Relaxed point defects in In4Al4S5Se3 (Cc)

Each is one defect in a periodic cell, named by the atoms that it adds and removes. Nearby atoms may have rearranged, and its site needn't be the most stable one. Unless it was free, the lattice is the bulk crystal's, which may come from another functional.

In in place of one S atom (Al16In17S19Se12, charge +3), relaxed in r2SCAN:
64
Lattice="0 -10.414 0 -10.5558 0 -0.0003 2.3369 0 -15.6586" pbc="T T T"
Se 1.658 -7.15 -14.56
Se -6.088 -9.566 -14.523
Se -0.824 -4.331 -14.452
Se -3.56 -1.913 -14.539
In -4.041 -7.243 -14.298
In 1.391 -2.221 -14.036
In -0.488 -9.502 -13.941
In -5.672 -4.18 -13.931
Al -7.501 -8.349 -13.059
Al 0.423 -5.78 -13.055
Al -4.839 -0.553 -13.057
Al -2.212 -3.094 -12.968
S -6.171 -1.947 -11.87
S -0.926 -7.157 -11.805
S -8.767 -9.709 -11.719
S -3.588 -9.632 -11.737
S -6.2 -7.078 -11.701
S -3.502 -4.491 -11.721
S 1.674 -4.47 -11.72
S -0.908 -1.829 -11.592
Al 0.753 -8.047 -10.726
Al -7.502 -5.718 -10.46
Al -4.901 -3.207 -10.502
Al -2.494 -0.701 -10.535
In -3.581 -7.062 -10.114
In -1.035 -4.285 -9.677
In -8.32 -2.164 -9.713
In -6.525 -9.398 -9.624
S -6.282 -4.359 -9.165
Se -8.757 -7.118 -8.897
Se -3.555 -2.019 -8.886
In -2.344 -9.788 -7.927
Se -4.561 -8.591 -6.715
Se 0.493 -3.192 -6.714
Se -1.887 -6.09 -6.633
Se -7.145 -0.903 -6.625
In -5.025 -3.09 -6.002
In -7.055 -6.025 -5.85
In 0.267 -8.249 -5.83
In -1.411 -1.252 -5.778
Al -5.893 -9.917 -5.172
Al -0.661 -4.661 -5.198
Al -8.613 -2.06 -5.164
Al -3.316 -7.254 -5.131
S -7.232 -8.504 -4.042
S -1.972 -3.237 -4.002
S -9.88 -5.954 -3.943
S -4.671 -5.913 -3.938
S -7.293 -3.329 -3.853
S -4.597 -0.784 -3.874
S 0.584 -0.686 -3.95
S -1.99 -8.487 -3.779
Al -5.942 -7.273 -2.658
Al -3.294 -9.897 -2.583
Al -8.595 -4.673 -2.594
Al -0.649 -2.029 -2.576
In -9.55 -8.241 -1.832
In -4.233 -3.045 -1.81
In -7.531 -1.03 -1.751
In -2.449 -6.258 -1.725
S -7.378 -6.112 -1.351
S -2.087 -0.882 -1.285
Se -4.579 -8.488 -1.102
Se -9.821 -3.268 -1.089

In in place of one S atom (Al16In17S19Se12, charge -1), relaxed in r2SCAN:
64
Lattice="0 -10.414 0 -10.5558 0 -0.0003 2.3369 0 -15.6586" pbc="T T T"
Se 1.662 -7.218 -14.694
Se -6.116 -9.769 -14.595
Se -3.499 -1.921 -14.638
Se -0.439 -4.108 -14.442
In -4.5 -7.217 -13.862
In -5.671 -4.035 -13.937
In -0.927 -9.232 -13.732
In -8.186 -2.061 -13.687
Al -7.852 -8.793 -13.221
Al 0.663 -5.744 -13.095
Al -2.029 -3.01 -13.096
Al -4.709 -0.57 -13.067
S -3.512 -9.527 -11.872
S -8.444 -4.506 -11.889
S -3.247 -4.44 -11.859
S -6.52 -7.594 -11.755
S -0.709 -6.936 -11.768
S -0.932 -1.469 -11.809
S -5.91 -1.908 -11.723
In 1.57 -0.152 -11.405
Al -7.389 -5.913 -10.501
Al -4.626 -3.273 -10.486
Al -2.342 -0.366 -10.391
Al 0.348 -8.383 -10.316
In 0.862 -2.758 -9.981
In -1.394 -4.961 -9.686
In -3.648 -7.278 -9.519
In -6.629 -9.403 -9.427
S -5.849 -4.774 -9.331
S -1.355 -9.254 -9.058
Se -8.76 -7.057 -8.862
Se -3.373 -1.954 -8.937
Se 0.491 -3.213 -6.669
Se -4.728 -8.446 -6.614
Se -7.212 -0.83 -6.623
Se -1.981 -6.033 -6.531
In 0.023 -8.312 -6.136
In -5.087 -2.996 -6.086
In -1.628 -1.039 -6.076
In -6.905 -6.16 -6.04
Al -8.676 -2.025 -5.162
Al -5.986 -9.834 -5.14
Al -3.414 -7.22 -5.055
Al -0.698 -4.602 -5.137
S -7.326 -8.445 -3.99
S -9.895 -5.96 -3.988
S -2.038 -3.227 -3.971
S -4.716 -5.837 -3.862
S -7.284 -3.278 -3.909
S -4.666 -0.728 -3.887
S -9.94 -0.634 -3.907
S -2.044 -8.449 -3.76
Al -8.606 -4.648 -2.703
Al -0.7 -1.975 -2.651
Al -3.347 -9.86 -2.587
Al -6.013 -7.21 -2.631
In -9.6 -8.189 -1.964
In -7.653 -1.064 -1.83
In -4.115 -3.013 -1.725
In -2.533 -6.23 -1.626
S -7.438 -6.026 -1.355
S -2.107 -0.827 -1.304
Se -9.867 -3.274 -1.22
Se -4.648 -8.463 -1.115

In in place of one S atom (Al16In17S19Se12, charge -3), relaxed in r2SCAN:
64
Lattice="0 -10.414 0 -10.5558 0 -0.0003 2.3369 0 -15.6586" pbc="T T T"
Se 1.638 -7.271 -14.653
Se -3.528 -1.966 -14.662
Se -5.994 -9.571 -14.585
Se -0.863 -4.487 -14.529
In -5.781 -4.207 -14.035
In -0.45 -9.539 -13.794
In -3.724 -7.453 -13.711
In 1.342 -2.196 -13.702
Al -7.479 -8.406 -13.142
Al 0.445 -5.896 -13.107
Al -2.242 -3.204 -13.075
Al -4.803 -0.635 -13.146
S -6.21 -1.957 -12.027
S -3.497 -9.776 -11.852
S -6.161 -7.022 -11.949
S -3.624 -4.566 -11.921
S 1.682 -4.486 -11.91
S -8.689 -9.769 -11.825
S -0.792 -7.261 -11.814
S -0.934 -2 -11.709
Al -7.437 -5.643 -10.656
Al -4.982 -3.226 -10.645
Al 0.606 -8.469 -10.431
Al -2.257 -0.654 -10.416
In -5.901 -8.879 -9.759
In -1.863 -5.019 -9.735
In -9.079 -1.522 -9.501
S -6.267 -4.385 -9.301
Se -8.455 -7.137 -9.136
Se -3.6 -2.122 -9.099
In -2.92 -7.961 -9.034
In -0.75 -9.829 -8.618
In 0.306 -8.015 -6.629
Se 0.572 -3.366 -6.588
Se -4.842 -8.339 -6.542
In -1.739 -1.195 -6.536
Se -7.199 -0.825 -6.543
Se -2.064 -5.883 -6.42
In -4.447 -2.869 -6.034
In -7.726 -6.183 -5.898
Al -6.016 -9.798 -5.084
Al -8.645 -2.048 -5.108
Al -3.475 -7.179 -5.006
Al -0.693 -4.588 -4.98
S 0.548 -0.648 -3.967
S -2.048 -8.471 -3.845
S -7.316 -8.444 -3.824
S -4.716 -0.689 -3.79
S -9.921 -5.859 -3.687
S -4.674 -5.813 -3.684
S -2.005 -3.364 -3.654
S -7.311 -3.231 -3.718
Al -3.342 -9.794 -2.582
Al -0.682 -1.92 -2.574
Al -5.997 -7.175 -2.492
Al -8.61 -4.538 -2.437
In -9.682 -8.309 -2.038
In -2.411 -6.218 -1.762
In -4.32 -2.965 -1.834
In -7.681 -0.943 -1.825
S -2.085 -0.723 -1.29
S -7.416 -5.994 -1.197
Se -4.602 -8.459 -1.028
Se -9.843 -3.079 -0.977

In in place of one S atom (Al16In17S19Se12, charge +2, atomic moments summing to 0.6 μB), relaxed in r2SCAN:
64
Lattice="0 -10.414 0 -10.5558 0 -0.0003 2.3369 0 -15.6586" pbc="T T T"
Se -6.022 -9.506 -14.472
Se 1.681 -7.261 -14.497
Se -3.486 -1.999 -14.472
In -4.621 -6.894 -14.278
In 0.174 -9.912 -14.151
Se -0.89 -4.646 -14.216
In 1.191 -2.557 -13.949
In -5.447 -4.029 -13.716
In -2.005 -7.949 -13.333
Al -4.757 -0.546 -13.044
Al -7.477 -8.379 -12.938
Al 0.445 -6.091 -12.773
Al -2.195 -3.194 -12.826
S -6.102 -1.975 -11.89
S 1.761 -4.506 -11.8
S 1.741 -9.716 -11.714
S -3.556 -9.616 -11.707
S -6.131 -7.135 -11.622
S -3.505 -4.533 -11.577
S -0.845 -1.879 -11.603
Al 0.419 -8.138 -10.712
Al -7.426 -5.691 -10.463
Al -2.171 -0.463 -10.456
Al -4.796 -3.107 -10.389
In -8.421 -2.229 -9.628
In -6.779 -9.309 -9.493
S -1.048 -9.24 -9.371
In -3.428 -7.368 -9.404
In -1.24 -4.03 -9.416
S -6.27 -4.271 -9.144
Se -8.796 -7.04 -9.016
Se -3.416 -1.824 -8.903
Se -4.764 -8.406 -6.687
Se 0.53 -3.206 -6.663
Se -1.952 -6 -6.591
Se -7.188 -0.874 -6.585
In -0.006 -8.363 -6.409
In -5.135 -3.109 -6.1
In -7.042 -6.21 -5.901
In -1.611 -0.98 -5.885
Al -5.936 -9.843 -5.169
Al -3.412 -7.205 -5.133
Al -0.652 -4.609 -5.138
Al -8.653 -2.034 -5.105
S -7.274 -8.507 -3.94
S -9.87 -5.924 -3.907
S -1.968 -3.24 -3.908
S -4.579 -0.733 -3.938
S -2.038 -8.442 -3.83
S -4.692 -5.865 -3.843
S -7.313 -3.273 -3.766
S -9.916 -0.662 -3.818
Al -3.323 -9.834 -2.609
Al -5.956 -7.267 -2.591
Al -8.636 -4.641 -2.537
Al -0.644 -2.016 -2.534
In -9.743 -8.287 -2.141
In -4.343 -3.041 -2.026
In -2.418 -6.217 -1.766
In -7.621 -1.001 -1.776
S -7.382 -6.086 -1.298
S -2.093 -0.79 -1.302
Se -4.576 -8.483 -1.061
Se -9.849 -3.259 -0.982

In in place of one S atom (Al16In17S19Se12, charge -2, atomic moments summing to 0.4 μB), relaxed in r2SCAN:
64
Lattice="0 -10.414 0 -10.5558 0 -0.0003 2.3369 0 -15.6586" pbc="T T T"
Se -3.598 -2.028 -14.696
Se -6.026 -9.651 -14.633
Se 1.648 -7.249 -14.594
Se -0.674 -4.309 -14.479
In -5.911 -4.072 -14.011
In -4.176 -6.983 -13.898
In -0.688 -9.364 -13.567
In -8.217 -1.967 -13.538
Al -4.705 -0.57 -13.159
Al -7.609 -8.67 -13.099
Al 0.552 -5.778 -13.068
Al -2.213 -3.156 -13.103
S -3.515 -9.563 -11.917
S -6.287 -7.214 -11.885
S -8.614 -4.461 -11.873
S -1.095 -1.65 -11.857
S -3.429 -4.546 -11.827
S -5.92 -1.885 -11.784
S -0.848 -6.93 -11.738
In -8.83 -0.009 -11.388
Al -7.449 -5.833 -10.52
Al -4.746 -3.289 -10.484
Al 0.222 -8.451 -10.39
Al -2.401 -0.443 -10.437
In 0.769 -2.639 -10.001
In -6.362 -9.31 -9.846
In -1.522 -4.953 -9.663
In -3.729 -7.429 -9.481
S -6.063 -4.616 -9.25
S -1.448 -9.316 -9.075
Se -8.72 -7.204 -9.001
Se -3.461 -1.985 -8.951
Se -4.671 -8.447 -6.56
Se 0.527 -3.207 -6.646
Se -7.189 -0.8 -6.628
Se -1.95 -6.026 -6.495
In 0.06 -8.281 -6.167
In -5.156 -3.017 -6.224
In -6.844 -6.237 -6.039
In -1.602 -1.045 -6.048
Al -8.636 -2.005 -5.153
Al -5.945 -9.849 -5.119
Al -0.656 -4.591 -5.113
Al -3.365 -7.223 -5.004
S -7.289 -8.47 -3.956
S -9.852 -5.959 -3.981
S -7.251 -3.264 -3.898
S -2.005 -3.227 -3.946
S -4.613 -0.736 -3.874
S -9.918 -0.628 -3.892
S -4.685 -5.84 -3.832
S -1.987 -8.461 -3.732
Al -8.563 -4.642 -2.705
Al -3.313 -9.859 -2.568
Al -5.968 -7.23 -2.61
Al -0.671 -1.971 -2.632
In -9.591 -8.15 -1.897
In -7.63 -1.041 -1.78
In -4.117 -3.008 -1.739
In -2.483 -6.275 -1.506
S -7.4 -6.029 -1.357
S -2.076 -0.828 -1.285
Se -9.834 -3.284 -1.216
Se -4.614 -8.481 -1.077

In in place of one S atom (Al16In17S19Se12, charge -4, atomic moments summing to 0.4 μB), relaxed in r2SCAN:
64
Lattice="0 -10.414 0 -10.5558 0 -0.0003 2.3369 0 -15.6586" pbc="T T T"
Se -6.013 -9.606 -14.66
Se 1.721 -7.2 -14.731
Se -3.531 -2.053 -14.696
Se -0.805 -4.444 -14.517
In -5.809 -4.27 -13.944
In -0.623 -9.631 -13.8
In -3.879 -7.311 -13.755
In 1.392 -2.14 -13.576
Al -7.479 -8.412 -13.212
Al 0.547 -5.86 -13.157
Al -4.779 -0.646 -13.239
Al -2.211 -3.201 -13.053
S -3.418 -9.742 -12.055
S -6.181 -1.961 -12.088
S 1.756 -9.757 -11.997
S -8.698 -4.514 -11.96
S -6.119 -7.197 -11.912
S -0.75 -7.2 -11.892
S -3.569 -4.53 -11.854
S -0.939 -1.952 -11.722
Al -7.323 -5.733 -10.664
Al -4.951 -3.191 -10.634
Al 0.615 -8.443 -10.516
Al -2.274 -0.575 -10.49
In -1.788 -5.505 -9.724
In -5.971 -9.562 -9.6
S -6.131 -4.479 -9.315
In -8.607 -0.924 -9.309
In -3.35 -8.103 -9.23
Se -8.455 -7.162 -9.175
Se -3.884 -1.726 -9.15
In -0.806 -9.715 -8.691
In 0.244 -7.854 -6.769
In -1.671 -1.281 -6.801
Se -4.892 -8.303 -6.501
Se 0.622 -3.391 -6.542
Se -7.217 -0.81 -6.454
Se -2.144 -5.8 -6.369
In -7.786 -6.164 -5.886
In -4.162 -2.92 -5.936
Al -6.018 -9.776 -5.029
Al -3.505 -7.159 -4.972
Al -8.643 -2.063 -5.041
Al -0.699 -4.572 -4.949
S 0.56 -0.667 -3.893
S -7.348 -8.451 -3.782
S -2.051 -8.429 -3.819
S -4.66 -0.676 -3.805
S -7.318 -3.27 -3.67
S -9.953 -5.857 -3.644
S -4.704 -5.808 -3.635
S -2.013 -3.348 -3.62
Al -3.335 -9.768 -2.566
Al -6.03 -7.183 -2.464
Al -0.697 -1.913 -2.516
Al -8.634 -4.551 -2.387
In -9.749 -8.32 -2.013
In -4.373 -2.936 -1.815
In -7.688 -0.961 -1.797
In -2.459 -6.201 -1.713
S -2.092 -0.691 -1.256
S -7.442 -6.014 -1.16
Se -4.635 -8.475 -1.007
Se -9.85 -3.08 -0.929

In in place of one Se atom (Al16In17S20Se11, charge +1), relaxed in r2SCAN:
64
Lattice="0 -10.414 0 -10.5558 0 -0.0003 2.3369 0 -15.6586" pbc="T T T"
Se -3.601 -1.941 -14.559
Se -6.304 -9.377 -14.363
Se -0.6 -4.518 -14.386
In -4.253 -7.155 -13.959
In -5.653 -4.094 -13.858
In 1.54 -2.412 -13.768
In -0.951 -9.724 -13.399
Al -2.154 -3.205 -13.05
Al -4.899 -0.498 -13.068
Al -7.84 -8.032 -12.897
Al 0.733 -6.053 -12.932
S -3.468 -9.668 -11.828
S -0.888 -7.189 -11.781
S -3.474 -4.523 -11.765
S -6.121 -1.941 -11.835
S -0.894 -1.827 -11.751
S 1.678 -9.695 -11.694
S -6.215 -7.095 -11.563
S 1.675 -4.467 -11.573
Al -4.773 -3.18 -10.479
Al 0.395 -8.399 -10.38
Al -2.246 -0.569 -10.419
Al -7.475 -5.698 -10.336
In -6.654 -9.337 -9.667
In -3.158 -7.34 -9.73
In -1.096 -4.253 -9.683
In -8.264 -2.075 -9.631
S -1.074 -9.555 -9.123
S -6.221 -4.272 -9.131
Se -8.741 -7.161 -8.86
Se -3.424 -1.974 -8.933
Se -4.776 -8.396 -6.727
Se 0.539 -3.215 -6.69
Se -1.941 -6.002 -6.627
Se -7.219 -0.833 -6.608
In 0.095 -8.27 -6.208
In -5.146 -3.08 -6.113
In -6.893 -6.184 -6.036
In -1.633 -1.008 -6.04
Al -5.944 -9.816 -5.204
Al -3.403 -7.215 -5.186
Al -0.673 -4.594 -5.179
Al -8.667 -2.016 -5.138
S -7.241 -8.405 -4
S -2.063 -8.457 -3.861
S -9.944 -5.92 -3.889
S -4.609 -5.826 -3.858
S -1.999 -3.256 -3.925
S -4.654 -0.742 -3.949
S -9.946 -0.629 -3.888
S -7.311 -3.23 -3.795
Al -3.385 -9.841 -2.669
Al -5.922 -7.183 -2.615
Al -8.621 -4.625 -2.61
Al -0.672 -1.979 -2.614
In -9.362 -8.244 -2.065
In -2.283 -6.099 -1.978
In -4.285 -2.995 -1.865
In -7.72 -1.001 -1.772
S -7.401 -6.048 -1.341
S -2.126 -0.781 -1.334
Se -4.623 -8.505 -1.101
Se -9.863 -3.227 -1.092
In -1.452 -8.591 -0.043

In in place of one Se atom (Al16In17S20Se11, charge +3), relaxed in r2SCAN:
64
Lattice="0 -10.414 0 -10.5558 0 -0.0003 2.3369 0 -15.6586" pbc="T T T"
Se 1.66 -7.229 -14.577
Se -3.565 -1.931 -14.587
Se -6.097 -9.579 -14.498
Se -0.822 -4.374 -14.52
In -0.429 -9.601 -14.379
In -5.597 -4.124 -14.141
In 1.342 -2.227 -14.022
In -4.017 -7.304 -13.914
Al 0.42 -5.836 -13.115
Al -4.818 -0.574 -13.087
Al -7.547 -8.408 -13.015
Al -2.226 -3.153 -13.037
S -0.948 -7.058 -11.805
S 1.648 -4.456 -11.797
S -6.15 -1.911 -11.839
S -8.713 -9.782 -11.653
S -3.59 -9.682 -11.717
S -3.477 -4.504 -11.713
S -0.911 -1.929 -11.661
S -6.175 -7.233 -11.649
Al -7.122 -5.405 -10.99
Al 0.085 -8.755 -10.919
Al -4.816 -3.148 -10.498
Al -2.249 -0.57 -10.46
In -8.527 -2.021 -9.775
In -5.865 -9.973 -9.686
In -1.38 -4.042 -9.743
In -3.124 -7.278 -9.607
S -6.27 -4.359 -9.271
S -1.001 -9.577 -9.207
Se -3.508 -1.91 -8.924
In 0.883 -5.835 -8.059
Se -4.769 -8.467 -6.729
Se -1.95 -6.011 -6.585
Se 0.467 -3.282 -6.644
Se -7.213 -0.911 -6.617
In -6.814 -6.335 -5.958
In -5.157 -3.147 -5.982
In -1.879 -0.943 -5.862
In 0.385 -8.41 -5.62
Al -5.965 -9.872 -5.199
Al -3.379 -7.316 -5.176
Al -0.757 -4.619 -5.063
Al -8.646 -2.092 -5.135
S -7.291 -8.498 -3.979
S -4.626 -0.766 -3.952
S -4.69 -5.938 -3.928
S -2.048 -3.242 -3.865
S -9.94 -0.709 -3.893
S -2.025 -8.527 -3.846
S 0.551 -5.963 -3.828
S -7.316 -3.342 -3.82
Al -3.352 -9.89 -2.619
Al -5.974 -7.256 -2.607
Al -8.628 -4.693 -2.58
Al -0.673 -2.013 -2.56
In -4.34 -3.065 -1.879
In -2.375 -6.238 -1.801
In -7.639 -1.021 -1.818
In -9.491 -8.25 -1.694
S -7.398 -6.09 -1.301
S -2.128 -0.829 -1.291
Se -4.603 -8.524 -1.095
Se -9.833 -3.257 -1.052

In in place of one Se atom (Al16In17S20Se11, charge -1), loosely relaxed in r2SCAN:
64
Lattice="0 -10.414 0 -10.5558 0 -0.0003 2.3369 0 -15.6586" pbc="T T T"
Se -3.614 -1.884 -14.563
Se -6.19 -9.571 -14.498
Se 1.589 -7.15 -14.512
Se -0.808 -4.346 -14.418
In -3.964 -7.442 -14.027
In -5.725 -4.23 -13.938
In -0.392 -9.432 -13.842
In 1.367 -2.231 -13.682
Al -4.945 -0.589 -13.072
Al -7.572 -8.321 -13.004
Al -2.281 -3.112 -13.026
Al 0.385 -5.8 -12.948
S -6.236 -1.988 -11.882
S -0.94 -7.217 -11.801
S -6.154 -6.997 -11.847
S -3.546 -4.508 -11.779
S -3.794 -9.67 -11.666
S -0.981 -1.857 -11.672
S -8.749 -9.683 -11.639
S 1.644 -4.528 -11.596
Al -4.873 -3.169 -10.525
Al -2.389 -0.562 -10.48
Al 0.397 -8.39 -10.351
Al -7.447 -5.813 -10.376
In -6.242 -9.047 -9.824
In -3.013 -7.214 -9.675
In -1.375 -4.063 -9.641
In -8.346 -2.195 -9.534
S -1.22 -9.543 -9.239
S -6.265 -4.281 -9.191
Se -3.529 -1.979 -8.965
In -8.568 -7.376 -8.428
Se -4.721 -8.375 -6.673
Se 0.534 -3.217 -6.702
In 0.076 -8.902 -6.573
Se -1.81 -6.146 -6.607
Se -7.306 -0.718 -6.636
In -7.053 -6.325 -6.144
In -5.3 -3.784 -5.932
In -1.949 -1.082 -5.934
Al -5.932 -9.825 -5.205
Al -0.59 -4.674 -5.184
Al -8.681 -1.969 -5.167
Al -3.292 -7.265 -5.115
S -7.221 -8.386 -4.023
S -9.716 -5.919 -3.996
S -1.926 -3.395 -3.878
S -4.6 -0.694 -3.928
S -1.98 -8.501 -3.759
S -4.467 -5.869 -3.767
S -7.289 -3.137 -3.803
S 0.57 -0.677 -3.846
Al -3.329 -9.85 -2.576
Al -5.908 -7.181 -2.624
Al -8.537 -4.604 -2.616
Al -0.679 -2.052 -2.568
In -9.635 -8.196 -2.176
In -4.292 -2.95 -1.975
In -2.343 -6.252 -1.782
In -7.745 -0.959 -1.799
S -7.295 -5.974 -1.333
S -2.143 -0.884 -1.302
Se -4.602 -8.473 -1.073
Se -9.803 -3.252 -1.066

In in place of one Se atom (Al16In17S20Se11, charge -3), loosely relaxed in r2SCAN:
64
Lattice="0 -10.414 0 -10.5558 0 -0.0003 2.3369 0 -15.6586" pbc="T T T"
In -8.328 -6.505 -14.9
In 0.404 -8.793 -14.561
Se -3.783 -2.166 -14.452
Se -6.427 -10.033 -14.312
Se -1.012 -4.516 -14.338
In -5.093 -5.265 -14.08
In -7.703 -3.504 -13.793
In 0.973 -1.151 -13.736
Al -7.619 -8.452 -12.97
Al 0.436 -5.858 -13.008
Al -2.363 -3.246 -12.918
Al -4.939 -0.8 -12.915
S -0.816 -7.43 -11.936
S -3.654 -9.823 -11.7
S -6.235 -7.173 -11.664
S -0.987 -1.998 -11.623
S -8.665 -9.908 -11.483
S -3.523 -4.622 -11.531
S -6.187 -2.017 -11.464
S 1.535 -4.581 -11.436
Al 0.422 -8.57 -10.434
Al -2.308 -0.641 -10.411
Al -7.566 -5.921 -10.349
Al -4.864 -3.349 -10.259
In -3.071 -7.432 -10.007
In -6.301 -9.479 -9.695
In -1.207 -4.268 -9.605
In -8.466 -2.249 -9.633
S -1.078 -9.653 -9.155
S -6.316 -4.556 -9.038
Se -8.833 -7.306 -8.864
Se -3.432 -2.067 -8.81
Se -4.564 -8.509 -6.796
Se 0.555 -3.268 -6.767
Se -7.098 -0.909 -6.725
Se -1.86 -6.082 -6.644
In -6.86 -6.375 -6.161
In -1.601 -0.978 -6.103
In -5.038 -3.124 -6.012
In 0.271 -8.268 -5.906
Al -5.805 -9.883 -5.31
Al -8.59 -2.073 -5.266
Al -3.295 -7.283 -5.188
Al -0.619 -4.657 -5.21
S -7.204 -8.584 -4.139
S -4.717 -5.93 -4.087
S -1.955 -3.256 -4.066
S -9.908 -5.992 -3.953
S -7.235 -3.33 -4.011
S -4.546 -0.791 -4.035
S -9.869 -0.68 -4.043
S -1.98 -8.445 -3.791
Al -5.927 -7.318 -2.787
Al -8.542 -4.666 -2.774
Al -3.276 -9.929 -2.696
Al -0.615 -2.001 -2.74
In -3.996 -3.824 -1.96
In -7.73 -0.608 -1.901
S -7.275 -6.048 -1.514
S -1.969 -0.812 -1.424
In -2.437 -6.443 -1.257
Se -9.734 -3.212 -1.298
Se -4.633 -8.582 -1.213
In -9.277 -8.25 -1.223

In in place of one Se atom (Al16In17S20Se11, charge +2, atomic moments summing to 0.5 μB), relaxed in r2SCAN:
64
Lattice="0 -10.414 0 -10.5558 0 -0.0003 2.3369 0 -15.6586" pbc="T T T"
Se -3.587 -1.919 -14.589
Se 1.669 -7.199 -14.525
Se -0.825 -4.357 -14.488
Se -6.095 -9.487 -14.421
In -0.34 -9.583 -14.331
In 1.265 -2.196 -14.064
In -4.133 -7.198 -13.889
In -5.78 -4.146 -13.892
Al 0.477 -5.751 -13.062
Al -4.789 -0.536 -13.087
Al -2.265 -3.133 -13.028
Al -7.542 -8.333 -12.906
S -8.735 -4.367 -11.898
S -6.138 -1.858 -11.833
S -8.76 -9.779 -11.667
S -3.561 -9.631 -11.72
S -0.866 -6.947 -11.692
S -3.514 -4.488 -11.708
S -0.926 -1.896 -11.686
S -6.284 -7.133 -11.474
Al 0.121 -8.685 -10.842
Al -4.82 -3.115 -10.491
Al -2.233 -0.533 -10.464
Al -7.51 -5.567 -10.446
In -8.548 -2.07 -9.823
In -5.87 -9.958 -9.714
In -3.195 -7.204 -9.687
In -1.283 -4.057 -9.699
S -1.004 -9.545 -9.182
S -6.242 -4.223 -9.165
Se -3.51 -1.848 -8.931
In -8.943 -6.004 -7.962
Se -4.784 -8.471 -6.726
Se 0.633 -3.497 -6.733
Se -1.978 -6.103 -6.617
Se -7.216 -0.931 -6.637
In -5.157 -3.169 -6.211
In 0.306 -8.155 -6.01
In -6.694 -6.372 -5.888
In -1.766 -0.756 -5.883
Al -5.987 -9.894 -5.207
Al -3.385 -7.337 -5.155
Al -0.743 -4.688 -5.154
Al -8.627 -2.174 -5.175
S -7.309 -8.472 -4.034
S -2.043 -3.251 -4.03
S -9.94 -0.786 -3.968
S -4.654 -0.783 -3.967
S -4.703 -5.957 -3.91
S -2.052 -8.567 -3.831
S 0.505 -6.013 -3.833
S -7.32 -3.399 -3.812
Al -0.7 -2.072 -2.652
Al -3.4 -9.912 -2.622
Al -6 -7.289 -2.597
Al -8.663 -4.74 -2.594
In -4.299 -3.092 -1.971
In -9.507 -8.341 -1.817
In -2.389 -6.299 -1.795
In -7.739 -1.128 -1.799
S -2.139 -0.884 -1.36
S -7.448 -6.146 -1.31
Se -4.646 -8.555 -1.082
Se -9.901 -3.302 -1.098

In in place of one Se atom (Al16In17S20Se11, charge -2, atomic moments summing to 0.5 μB), loosely relaxed in r2SCAN:
64
Lattice="0 -10.414 0 -10.5558 0 -0.0003 2.3369 0 -15.6586" pbc="T T T"
In 2.215 -6.58 -14.945
In 0.218 -8.683 -14.561
Se -3.634 -2.085 -14.516
Se -6.403 -10.032 -14.343
Se -0.895 -4.529 -14.333
In -8.436 -3.589 -14.148
In -5.451 -4.567 -13.936
In 0.813 -1.001 -13.685
Al -7.561 -8.448 -12.997
Al -2.277 -3.231 -12.953
Al -4.891 -0.798 -12.965
Al 0.429 -5.957 -12.946
S -0.862 -7.484 -11.906
S -3.639 -9.845 -11.709
S -6.199 -7.202 -11.67
S -3.473 -4.677 -11.683
S -6.144 -2.21 -11.722
S -0.929 -2.009 -11.627
S -8.666 -9.909 -11.546
S 1.516 -4.644 -11.425
Al 0.416 -8.614 -10.422
Al -7.537 -5.953 -10.362
Al -4.809 -3.407 -10.378
Al -2.3 -0.674 -10.424
In -3.123 -7.458 -10
In -6.353 -9.451 -9.66
In -8.269 -2.269 -9.678
In -1.174 -4.348 -9.578
S -1.084 -9.694 -9.153
S -6.261 -4.568 -9.108
Se -8.782 -7.373 -8.894
Se -3.443 -2.128 -8.889
Se -4.557 -8.525 -6.756
Se 0.561 -3.276 -6.757
Se -7.099 -0.893 -6.668
Se -1.845 -6.094 -6.606
In -6.815 -6.373 -6.099
In -1.571 -1.017 -6.118
In -5.023 -3.107 -6
In 0.315 -8.267 -5.843
Al -5.811 -9.869 -5.251
Al -3.296 -7.285 -5.155
Al -0.6 -4.662 -5.187
Al -8.592 -2.084 -5.239
S -7.191 -8.534 -4.087
S -4.705 -5.919 -4.035
S -7.229 -3.334 -3.968
S -1.936 -3.259 -4.036
S -4.577 -0.791 -3.96
S -9.863 -0.674 -4.016
S -9.911 -5.986 -3.882
S -1.983 -8.441 -3.73
Al -5.915 -7.289 -2.707
Al -8.508 -4.689 -2.718
Al -0.611 -1.98 -2.721
Al -3.293 -9.93 -2.643
In -3.969 -3.726 -1.969
In -7.66 -0.688 -1.863
In -2.361 -6.422 -1.452
S -7.258 -6.037 -1.399
S -1.998 -0.849 -1.385
Se -9.683 -3.164 -1.277
In -9.199 -8.298 -1.246
Se -4.607 -8.563 -1.142
